Relaxed surfaces of InNi5 (P6/mmm)

Miller indices refer to the conventional cell with roughly a = 4.8 Å, c = 3.9 Å. A slab's termination, or an adsorbate's site, needn't be the most stable one. Unless it was free, the lattice is the bulk crystal's, which may come from another functional.

A (0001) slab (3 In and 15 Ni atoms, net moment 7.8 μB), relaxed in r2SCAN with the first 6 atoms held:
18
Lattice="4.6668 0 0 -2.3334 4.0416 0 0 0 24.3899" pbc="T T F"
Ni 2.333 0 11.19
Ni -1.167 2.021 11.19
Ni 1.167 2.021 11.19
In 0 0 13.2
Ni 2.333 1.347 13.2
Ni 0 2.694 13.2
Ni 2.333 0 7.222
Ni -1.167 2.021 7.222
Ni 1.167 2.021 7.222
In 0 0 8.938
Ni 2.333 1.347 9.201
Ni 0 2.694 9.201
Ni 2.333 0 15.216
Ni -1.167 2.021 15.216
Ni 1.167 2.021 15.216
In 0 0 17.071
Ni 2.333 1.347 17.192
Ni 0 2.694 17.192
